Relaxed surfaces of Bi4TeS5 (P21/m)

Miller indices refer to the conventional cell with roughly a = 11.5 Å, b = 4.0 Å, c = 11.4 Å, beta = 90.5°. A slab's termination, or an adsorbate's site, needn't be the most stable one. Unless it was free, the lattice is the bulk crystal's, which may come from another functional.

A (30-1) slab (16 Bi, 20 S and 4 Te atoms), relaxed in RPBE with the first 24 atoms held:
40
Lattice="4.0459 0 0 0 35.4115 0 0 0 25.0026" pbc="T T F"
S 1.011 15.746 10.186
S 1.011 26.79 10.583
S 3.034 29.846 10.586
S 3.034 5.479 10.983
Te 3.034 21.946 11.064
S 1.011 18.795 11.344
Bi 1.011 7.093 11.722
S 3.034 9.455 11.705
Bi 3.034 25.056 11.98
Bi 1.011 11.636 12.077
S 3.034 13.512 12.102
Bi 3.034 17.383 12.539
Bi 1.011 28.64 12.464
S 1.011 32.512 12.9
Bi 3.034 34.388 12.926
Bi 1.011 20.967 13.022
S 1.011 1.157 13.297
Bi 3.034 3.519 13.281
S 3.034 27.229 13.659
Te 1.011 24.078 13.939
S 1.011 5.134 14.02
S 1.011 16.178 14.417
S 3.034 19.233 14.42
S 3.034 30.278 14.817
Te 3.034 33.12 7.197
S 1.011 29.35 7.347
Bi 1.011 31.655 8.694
Bi 3.034 28.074 8.785
S 1.011 7.72 9.011
Bi 3.034 9.52 9.104
S 1.011 11.744 9.51
Bi 3.034 14.182 9.573
Bi 1.011 31.842 15.43
S 3.034 34.28 15.493
Bi 1.011 1.092 15.899
S 3.034 2.893 15.992
Bi 1.011 17.95 16.217
Bi 3.034 14.369 16.309
S 3.034 16.674 17.655
Te 1.011 12.904 17.805

A (30-1) slab (16 Bi, 20 S and 4 Te atoms), relaxed in RPBE with the first 29 atoms held:
40
Lattice="4.0459 0 0 0 35.4115 0 0 0 25.0026" pbc="T T F"
Te 3.034 33.12 5.947
S 1.011 29.35 6.097
Bi 1.011 31.655 7.444
Bi 3.034 28.074 7.535
S 1.011 7.72 7.761
Bi 3.034 9.52 7.854
S 1.011 11.744 8.26
Bi 3.034 14.182 8.323
S 1.011 15.746 8.936
S 1.011 26.79 9.333
S 3.034 29.846 9.336
S 3.034 5.479 9.733
Te 3.034 21.946 9.814
S 1.011 18.795 10.094
Bi 1.011 7.093 10.472
S 3.034 9.455 10.455
Bi 3.034 25.056 10.73
Bi 1.011 11.636 10.827
S 3.034 13.512 10.852
Bi 1.011 28.64 11.214
Bi 3.034 17.383 11.289
S 1.011 32.512 11.65
Bi 3.034 34.388 11.676
Bi 1.011 20.967 11.772
S 1.011 1.157 12.047
Bi 3.034 3.519 12.031
S 3.034 27.229 12.409
Te 1.011 24.078 12.689
S 1.011 5.134 12.77
S 1.011 15.829 12.881
S 3.034 18.915 13.434
Bi 3.034 13.907 14.072
S 3.034 30.229 14.125
S 3.034 34.329 14.237
Bi 1.011 31.898 14.271
Te 1.011 11.752 14.479
Bi 1.011 1.12 14.646
S 3.034 2.918 14.742
Bi 1.011 17.314 14.96
S 3.034 15.743 16.102

A (30-1) slab with H added as an adsorbate (32 Bi, 1 H, 40 S and 8 Te atoms), relaxed in RPBE with the first 58 atoms held:
81
Lattice="8.0918 0 0 0 35.4115 0 0 0 25.0026" pbc="T T F"
Te 3.034 33.12 5.947
Te 7.08 33.12 5.947
S 1.011 29.35 6.097
S 5.057 29.35 6.097
Bi 1.011 31.655 7.444
Bi 5.057 31.655 7.444
Bi 3.034 28.074 7.535
Bi 7.08 28.074 7.535
S 1.011 7.72 7.761
S 5.057 7.72 7.761
Bi 3.034 9.52 7.854
Bi 7.08 9.52 7.854
S 1.011 11.744 8.26
S 5.057 11.744 8.26
Bi 3.034 14.182 8.323
Bi 7.08 14.182 8.323
S 1.011 15.746 8.936
S 5.057 15.746 8.936
S 1.011 26.79 9.333
S 5.057 26.79 9.333
S 3.034 29.846 9.336
S 7.08 29.846 9.336
S 3.034 5.479 9.733
S 7.08 5.479 9.733
Te 3.034 21.946 9.814
Te 7.08 21.946 9.814
S 1.011 18.795 10.094
S 5.057 18.795 10.094
Bi 1.011 7.093 10.472
Bi 5.057 7.093 10.472
S 3.034 9.455 10.455
S 7.08 9.455 10.455
Bi 3.034 25.056 10.73
Bi 7.08 25.056 10.73
Bi 1.011 11.636 10.827
Bi 5.057 11.636 10.827
S 3.034 13.512 10.852
S 7.08 13.512 10.852
Bi 1.011 28.64 11.214
Bi 5.057 28.64 11.214
Bi 3.034 17.383 11.289
Bi 7.08 17.383 11.289
S 1.011 32.512 11.65
S 5.057 32.512 11.65
Bi 3.034 34.388 11.676
Bi 7.08 34.388 11.676
Bi 1.011 20.967 11.772
Bi 5.057 20.967 11.772
S 1.011 1.157 12.047
S 5.057 1.157 12.047
Bi 3.034 3.519 12.031
Bi 7.08 3.519 12.031
S 3.034 27.229 12.409
S 7.08 27.229 12.409
Te 1.011 24.078 12.689
Te 5.057 24.078 12.689
S 1.011 5.134 12.77
S 5.057 5.134 12.77
S 1.013 15.845 12.88
S 5.056 15.845 12.88
S 3.034 18.943 13.416
S 7.08 18.94 13.418
H 7.084 29.27 13.868
Bi 3.034 13.919 14.074
Bi 7.08 13.918 14.072
S 3.036 30.296 14.122
Bi 1.127 32.061 14.323
Bi 4.94 32.066 14.323
S 7.08 34.317 14.284
S 3.037 34.245 14.351
Te 1.011 11.779 14.495
Te 5.058 11.779 14.495
Bi 0.987 1.138 14.689
Bi 5.081 1.136 14.689
S 3.034 2.908 14.755
S 7.08 2.93 14.781
S 7.085 30.235 14.842
Bi 1.011 17.332 14.958
Bi 5.058 17.332 14.958
S 3.034 15.772 16.097
S 7.08 15.772 16.096

A (30-1) slab with H added as an adsorbate (32 Bi, 1 H, 40 S and 8 Te atoms), relaxed in RPBE with the first 58 atoms held:
81
Lattice="8.0918 0 0 0 35.4115 0 0 0 25.0026" pbc="T T F"
Te 3.034 33.12 5.947
Te 7.08 33.12 5.947
S 1.011 29.35 6.097
S 5.057 29.35 6.097
Bi 1.011 31.655 7.444
Bi 5.057 31.655 7.444
Bi 3.034 28.074 7.535
Bi 7.08 28.074 7.535
S 1.011 7.72 7.761
S 5.057 7.72 7.761
Bi 3.034 9.52 7.854
Bi 7.08 9.52 7.854
S 1.011 11.744 8.26
S 5.057 11.744 8.26
Bi 3.034 14.182 8.323
Bi 7.08 14.182 8.323
S 1.011 15.746 8.936
S 5.057 15.746 8.936
S 1.011 26.79 9.333
S 5.057 26.79 9.333
S 3.034 29.846 9.336
S 7.08 29.846 9.336
S 3.034 5.479 9.733
S 7.08 5.479 9.733
Te 3.034 21.946 9.814
Te 7.08 21.946 9.814
S 1.011 18.795 10.094
S 5.057 18.795 10.094
Bi 1.011 7.093 10.472
Bi 5.057 7.093 10.472
S 3.034 9.455 10.455
S 7.08 9.455 10.455
Bi 3.034 25.056 10.73
Bi 7.08 25.056 10.73
Bi 1.011 11.636 10.827
Bi 5.057 11.636 10.827
S 3.034 13.512 10.852
S 7.08 13.512 10.852
Bi 1.011 28.64 11.214
Bi 5.057 28.64 11.214
Bi 3.034 17.383 11.289
Bi 7.08 17.383 11.289
S 1.011 32.512 11.65
S 5.057 32.512 11.65
Bi 3.034 34.388 11.676
Bi 7.08 34.388 11.676
Bi 1.011 20.967 11.772
Bi 5.057 20.967 11.772
S 1.011 1.157 12.047
S 5.057 1.157 12.047
Bi 3.034 3.519 12.031
Bi 7.08 3.519 12.031
S 3.034 27.229 12.409
S 7.08 27.229 12.409
Te 1.011 24.078 12.689
Te 5.057 24.078 12.689
S 1.011 5.134 12.77
S 5.057 5.134 12.77
S 1.011 15.817 12.885
S 5.057 15.818 12.885
S 3.034 18.911 13.437
S 7.08 18.911 13.437
H 1.014 4.91 14.111
Bi 3.034 13.908 14.073
Bi 7.08 13.908 14.073
S 3.026 30.251 14.148
S 7.088 30.252 14.148
Bi 1.011 31.909 14.283
Bi 5.057 31.912 14.278
S 3.06 34.356 14.263
S 7.053 34.356 14.264
Te 1.011 11.745 14.462
Te 5.057 11.744 14.458
Bi 1.009 1.077 14.688
Bi 5.056 1.093 14.684
S 3.003 2.915 14.759
S 7.108 2.915 14.759
Bi 1.011 17.31 14.962
Bi 5.057 17.31 14.963
S 3.035 15.74 16.105
S 7.08 15.74 16.105

A (30-1) slab with H added as an adsorbate (32 Bi, 1 H, 40 S and 8 Te atoms), relaxed in RPBE with the first 58 atoms held:
81
Lattice="8.0918 0 0 0 35.4115 0 0 0 25.0026" pbc="T T F"
Te 3.034 33.12 5.947
Te 7.08 33.12 5.947
S 1.011 29.35 6.097
S 5.057 29.35 6.097
Bi 1.011 31.655 7.444
Bi 5.057 31.655 7.444
Bi 3.034 28.074 7.535
Bi 7.08 28.074 7.535
S 1.011 7.72 7.761
S 5.057 7.72 7.761
Bi 3.034 9.52 7.854
Bi 7.08 9.52 7.854
S 1.011 11.744 8.26
S 5.057 11.744 8.26
Bi 3.034 14.182 8.323
Bi 7.08 14.182 8.323
S 1.011 15.746 8.936
S 5.057 15.746 8.936
S 1.011 26.79 9.333
S 5.057 26.79 9.333
S 3.034 29.846 9.336
S 7.08 29.846 9.336
S 3.034 5.479 9.733
S 7.08 5.479 9.733
Te 3.034 21.946 9.814
Te 7.08 21.946 9.814
S 1.011 18.795 10.094
S 5.057 18.795 10.094
Bi 1.011 7.093 10.472
Bi 5.057 7.093 10.472
S 3.034 9.455 10.455
S 7.08 9.455 10.455
Bi 3.034 25.056 10.73
Bi 7.08 25.056 10.73
Bi 1.011 11.636 10.827
Bi 5.057 11.636 10.827
S 3.034 13.512 10.852
S 7.08 13.512 10.852
Bi 1.011 28.64 11.214
Bi 5.057 28.64 11.214
Bi 3.034 17.383 11.289
Bi 7.08 17.383 11.289
S 1.011 32.512 11.65
S 5.057 32.512 11.65
Bi 3.034 34.388 11.676
Bi 7.08 34.388 11.676
Bi 1.011 20.967 11.772
Bi 5.057 20.967 11.772
S 1.011 1.157 12.047
S 5.057 1.157 12.047
Bi 3.034 3.519 12.031
Bi 7.08 3.519 12.031
S 3.034 27.229 12.409
S 7.08 27.229 12.409
Te 1.011 24.078 12.689
Te 5.057 24.078 12.689
S 1.011 5.134 12.77
S 5.057 5.134 12.77
S 1.012 15.916 12.913
S 5.058 15.945 12.914
S 3.008 19.056 13.347
S 7.107 19.056 13.347
H 1.011 25.403 13.723
S 3.036 30.225 13.989
S 7.08 30.225 13.989
Bi 3.028 13.968 14.201
Bi 7.087 13.968 14.2
Bi 1.012 31.907 14.242
Bi 5.058 31.908 14.244
S 3.034 34.287 14.263
S 7.081 34.287 14.263
Bi 1.012 1.098 14.68
Bi 5.058 1.098 14.68
S 3.035 2.892 14.76
S 7.08 2.892 14.76
Te 5.058 11.9 14.755
Bi 1.012 17.448 14.945
Bi 5.058 17.439 14.977
Te 1.012 12.02 15.054
S 3.054 15.938 16.128
S 7.061 15.938 16.128

A (30-1) slab with H added as an adsorbate (32 Bi, 1 H, 40 S and 8 Te atoms), relaxed in RPBE with the first 58 atoms held:
81
Lattice="8.0918 0 0 0 35.4115 0 0 0 25.0026" pbc="T T F"
Te 3.034 33.12 5.947
Te 7.08 33.12 5.947
S 1.011 29.35 6.097
S 5.057 29.35 6.097
Bi 1.011 31.655 7.444
Bi 5.057 31.655 7.444
Bi 3.034 28.074 7.535
Bi 7.08 28.074 7.535
S 1.011 7.72 7.761
S 5.057 7.72 7.761
Bi 3.034 9.52 7.854
Bi 7.08 9.52 7.854
S 1.011 11.744 8.26
S 5.057 11.744 8.26
Bi 3.034 14.182 8.323
Bi 7.08 14.182 8.323
S 1.011 15.746 8.936
S 5.057 15.746 8.936
S 1.011 26.79 9.333
S 5.057 26.79 9.333
S 3.034 29.846 9.336
S 7.08 29.846 9.336
S 3.034 5.479 9.733
S 7.08 5.479 9.733
Te 3.034 21.946 9.814
Te 7.08 21.946 9.814
S 1.011 18.795 10.094
S 5.057 18.795 10.094
Bi 1.011 7.093 10.472
Bi 5.057 7.093 10.472
S 3.034 9.455 10.455
S 7.08 9.455 10.455
Bi 3.034 25.056 10.73
Bi 7.08 25.056 10.73
Bi 1.011 11.636 10.827
Bi 5.057 11.636 10.827
S 3.034 13.512 10.852
S 7.08 13.512 10.852
Bi 1.011 28.64 11.214
Bi 5.057 28.64 11.214
Bi 3.034 17.383 11.289
Bi 7.08 17.383 11.289
S 1.011 32.512 11.65
S 5.057 32.512 11.65
Bi 3.034 34.388 11.676
Bi 7.08 34.388 11.676
Bi 1.011 20.967 11.772
Bi 5.057 20.967 11.772
S 1.011 1.157 12.047
S 5.057 1.157 12.047
Bi 3.034 3.519 12.031
Bi 7.08 3.519 12.031
S 3.034 27.229 12.409
S 7.08 27.229 12.409
Te 1.011 24.078 12.689
Te 5.057 24.078 12.689
S 1.011 5.134 12.77
S 5.057 5.134 12.77
S 1.012 15.945 13.14
S 5.057 15.785 13.302
S 3.063 19.036 13.375
S 7.052 19.037 13.375
S 3.034 30.231 14.065
S 7.08 30.231 14.065
S 3.034 34.309 14.248
S 7.08 34.309 14.248
Bi 1.011 31.901 14.256
Bi 5.057 31.901 14.256
Bi 1.011 1.104 14.665
Bi 5.057 1.104 14.665
S 3.034 2.9 14.757
S 7.08 2.9 14.757
Bi 3.063 14.216 14.853
Bi 7.052 14.215 14.853
Bi 1.012 17.716 14.95
Bi 5.059 17.665 15.041
H 1.012 11.509 16.018
Te 5.057 12.541 16.181
S 3.024 16.31 16.416
S 7.091 16.309 16.416
Te 1.012 12.974 16.847

A (30-1) slab (32 Bi, 40 S and 8 Te atoms), relaxed in RPBE with the first 58 atoms held:
80
Lattice="8.0918 0 0 0 35.4115 0 0 0 25.0026" pbc="T T F"
Te 3.034 33.12 5.947
Te 7.08 33.12 5.947
S 1.011 29.35 6.097
S 5.057 29.35 6.097
Bi 1.011 31.655 7.444
Bi 5.057 31.655 7.444
Bi 3.034 28.074 7.535
Bi 7.08 28.074 7.535
S 1.011 7.72 7.761
S 5.057 7.72 7.761
Bi 3.034 9.52 7.854
Bi 7.08 9.52 7.854
S 1.011 11.744 8.26
S 5.057 11.744 8.26
Bi 3.034 14.182 8.323
Bi 7.08 14.182 8.323
S 1.011 15.746 8.936
S 5.057 15.746 8.936
S 1.011 26.79 9.333
S 5.057 26.79 9.333
S 3.034 29.846 9.336
S 7.08 29.846 9.336
S 3.034 5.479 9.733
S 7.08 5.479 9.733
Te 3.034 21.946 9.814
Te 7.08 21.946 9.814
S 1.011 18.795 10.094
S 5.057 18.795 10.094
Bi 1.011 7.093 10.472
Bi 5.057 7.093 10.472
S 3.034 9.455 10.455
S 7.08 9.455 10.455
Bi 3.034 25.056 10.73
Bi 7.08 25.056 10.73
Bi 1.011 11.636 10.827
Bi 5.057 11.636 10.827
S 3.034 13.512 10.852
S 7.08 13.512 10.852
Bi 1.011 28.64 11.214
Bi 5.057 28.64 11.214
Bi 3.034 17.383 11.289
Bi 7.08 17.383 11.289
S 1.011 32.512 11.65
S 5.057 32.512 11.65
Bi 3.034 34.388 11.676
Bi 7.08 34.388 11.676
Bi 1.011 20.967 11.772
Bi 5.057 20.967 11.772
S 1.011 1.157 12.047
S 5.057 1.157 12.047
Bi 3.034 3.519 12.031
Bi 7.08 3.519 12.031
S 3.034 27.229 12.409
S 7.08 27.229 12.409
Te 1.011 24.078 12.689
Te 5.057 24.078 12.689
S 1.011 5.134 12.77
S 5.057 5.134 12.77
S 1.012 15.83 12.883
S 5.057 15.83 12.883
S 3.034 18.924 13.428
S 7.08 18.924 13.428
Bi 3.034 13.913 14.071
Bi 7.08 13.913 14.07
S 3.034 30.237 14.134
S 7.08 30.241 14.131
S 3.034 34.331 14.238
S 7.08 34.328 14.238
Bi 1.012 31.902 14.271
Bi 5.057 31.902 14.271
Te 1.011 11.76 14.466
Te 5.057 11.76 14.466
Bi 1.011 1.117 14.645
Bi 5.058 1.117 14.644
S 3.034 2.915 14.741
S 7.08 2.916 14.741
Bi 1.011 17.321 14.96
Bi 5.057 17.321 14.96
S 3.034 15.755 16.099
S 7.08 15.755 16.099
